Relaxed crystal structures

ZrTi6Nb (R3m), relaxed in r2SCAN:
{"group": "R3m", "cell": {"a": 9.389, "c": 5.799}, "sites": [["Zr", "3a", 0, 0, 0], ["Ti", "9b", 0.1634, 0.8366, 0.3008], ["Ti", "9b", 0.1639, 0.8361, 0.7966], ["Nb", "3a", 0, 0, 0.5065]]}

Ti6NbMo (R-3m), relaxed in r2SCAN:
{"group": "R-3m", "cell": {"a": 9.178, "c": 5.599}, "sites": [["Mo", "3a", 0, 0, 0], ["Nb", "3b", 0, 0, 0.5], ["Ti", "9e", 0.5, 0, 0], ["Ti", "9d", 0.5, 0, 0.5]]}

LiNbPd6 (P63/mmc), relaxed in r2SCAN:
{"group": "P6_3/mmc", "cell": {"a": 5.524, "c": 9.007}, "sites": [["Nb", "2c", "1/3", "2/3", 0.25], ["Li", "2a", 0, 0, 0], ["Pd", "6g", 0.5, 0, 0], ["Pd", "6h", 0.834, 0.668, 0.25]]}

LiNbPd6 (P4/mmm), relaxed in r2SCAN:
{"group": "P4/mmm", "cell": {"a": 3.935, "c": 7.688}, "sites": [["Nb", "1a", 0, 0, 0], ["Li", "1b", 0, 0, 0.5], ["Pd", "1c", 0.5, 0.5, 0], ["Pd", "1d", 0.5, 0.5, 0.5], ["Pd", "4i", 0, 0.5, 0.2475]]}

Ta6NbAl (Pm-3), relaxed in r2SCAN:
{"group": "Pm-3", "cell": {"a": 5.227}, "sites": [["Al", "1a", 0, 0, 0], ["Nb", "1b", 0.5, 0.5, 0.5], ["Ta", "6f", 0.2513, 0, 0.5]]}

Ta6NbSb (Pm-3), relaxed in r2SCAN:
{"group": "Pm-3", "cell": {"a": 5.285}, "sites": [["Sb", "1a", 0, 0, 0], ["Nb", "1b", 0.5, 0.5, 0.5], ["Ta", "6f", 0.2546, 0, 0.5]]}

NbV6Sb (Pmm2), relaxed in PBE:
{"group": "Pmm2", "cell": {"a": 4.923, "b": 4.936, "c": 4.94}, "sites": [["Sb", "1a", 0, 0, 0], ["V", "1d", 0.5, 0.5, 0.5245], ["V", "2e", 0.2648, 0, 0.5074], ["V", "2h", 0.5, 0.2622, 0.0151], ["Nb", "1b", 0, 0.5, 0.278], ["V", "1b", 0, 0.5, 0.7572]]}

Ta6NbAl (Pmm2), relaxed in r2SCAN:
{"group": "Pmm2", "cell": {"a": 5.249, "b": 5.247, "c": 5.185}, "sites": [["Al", "1a", 0, 0, 0], ["Ta", "1d", 0.5, 0.5, 0.4989], ["Ta", "2e", 0.2523, 0, 0.5003], ["Ta", "2h", 0.5, 0.2502, -0.0018], ["Nb", "1b", 0, 0.5, 0.2518], ["Ta", "1b", 0, 0.5, 0.7478]]}

Ta6NbGe (Pmm2), relaxed in r2SCAN:
{"group": "Pmm2", "cell": {"a": 5.236, "b": 5.23, "c": 5.188}, "sites": [["Ge", "1a", 0, 0, 0], ["Ta", "1d", 0.5, 0.5, 0.5005], ["Ta", "2e", 0.2531, 0, 0.4999], ["Ta", "2h", 0.5, 0.2522, -0.0009], ["Nb", "1b", 0, 0.5, 0.2535], ["Ta", "1b", 0, 0.5, 0.7471]]}

Ta6NbAl (I212121), relaxed in r2SCAN:
{"group": "I2_12_12_1", "cell": {"a": 7.408, "b": 7.409, "c": 10.38}, "sites": [["Al", "4c", 0, 0.25, 0.8752], ["Ta", "4c", 0, 0.25, 0.3755], ["Nb", "4b", 0.25, 0.4969, 0], ["Ta", "4a", 0.747, 0, 0.25], ["Ta", "8d", 0.1273, 0.1268, 0.124], ["Ta", "8d", 0.1232, 0.1221, 0.6269]]}

Ta6NbGe (I212121), relaxed in r2SCAN:
{"group": "I2_12_12_1", "cell": {"a": 7.384, "b": 7.384, "c": 10.351}, "sites": [["Ge", "4c", 0, 0.25, 0.8754], ["Ta", "4c", 0, 0.25, 0.3756], ["Nb", "4b", 0.25, 0.495, 0], ["Ta", "4a", 0.7461, 0, 0.25], ["Ta", "8d", 0.1281, 0.1276, 0.1234], ["Ta", "8d", 0.1223, 0.1216, 0.6276]]}

Ta6NbAl (Pmn21), relaxed in r2SCAN:
{"group": "Pmn2_1", "cell": {"a": 5.265, "b": 7.357, "c": 7.387}, "sites": [["Al", "2a", 0, 0.0018, 0], ["Ta", "2a", 0, 0.4991, 0.5028], ["Nb", "2a", 0, 0.8787, 0.3771], ["Ta", "2a", 0, 0.1204, 0.622], ["Ta", "2a", 0, 0.6298, 0.1288], ["Ta", "2a", 0, 0.3735, 0.8765], ["Ta", "4b", 0.2498, 0.252, 0.2521]]}

Ta6NbAl (R-3m), relaxed in r2SCAN:
{"group": "R-3m", "cell": {"a": 9.273, "c": 5.711}, "sites": [["Al", "3a", 0, 0, 0], ["Nb", "3b", 0, 0, 0.5], ["Ta", "9e", 0.5, 0, 0], ["Ta", "9d", 0.5, 0, 0.5]]}
